Relaxed structures from a DFT study of a free-standing (001) film of 6 cation layers cut from tetragonal (P42/nmc) ZrO2; indexed on a 3.6 × 3.6 × 5.2 Å cell, at -3% biaxial strain, bare

They can include metastable forms, forms that only their symmetry keeps from distorting, and reference structures, such as a clean host or a free molecule. Many lattices were held, and may come from another functional. Learned potentials proposed many of the starting structures, and made any amorphous part.

A bulk crystal (ZrO2), relaxed in r2SCAN+rVV10 with the lattice of the film's plane held:
{"group": "P4_2/nmc", "origin": 2, "cell": {"a": 3.487, "c": 5.284}, "sites": [["O", "4d", 0.25, 0.25, 0.0479], ["Zr", "2a", 0.25, 0.75, 0.25]]}

A film (24 O and 12 Zr atoms), relaxed in r2SCAN+rVV10:
36
Lattice="4.9312 0 0 0 4.9312 0 0 0 29.4" pbc="T T F"
O 1.213 1.235 7.025
O 3.678 3.701 7.025
Zr 2.446 0.003 8.011
Zr 4.912 2.468 8.011
O 3.678 1.237 8.999
O 1.212 3.702 8.999
O 1.212 1.237 9.691
O 3.678 3.702 9.691
Zr 4.912 0.003 10.705
Zr 2.446 2.468 10.705
O 3.678 1.235 11.742
O 1.212 3.7 11.742
O 1.212 1.235 12.329
O 3.678 3.7 12.329
Zr 2.445 0.001 13.371
Zr 4.911 2.467 13.371
O 3.677 1.235 14.42
O 1.211 3.701 14.42
O 1.211 1.235 14.98
O 3.677 3.701 14.98
Zr 4.91 0.003 16.029
Zr 2.444 2.468 16.029
O 3.678 1.237 17.072
O 1.212 3.702 17.072
O 1.212 1.237 17.658
O 3.678 3.702 17.658
Zr 2.446 0.005 18.695
Zr 4.911 2.47 18.695
O 3.676 1.24 19.709
O 1.21 3.705 19.709
O 1.211 1.24 20.4
O 3.676 3.705 20.401
Zr 4.911 0.005 21.389
Zr 2.445 2.47 21.389
O 3.677 1.237 22.375
O 1.211 3.703 22.375
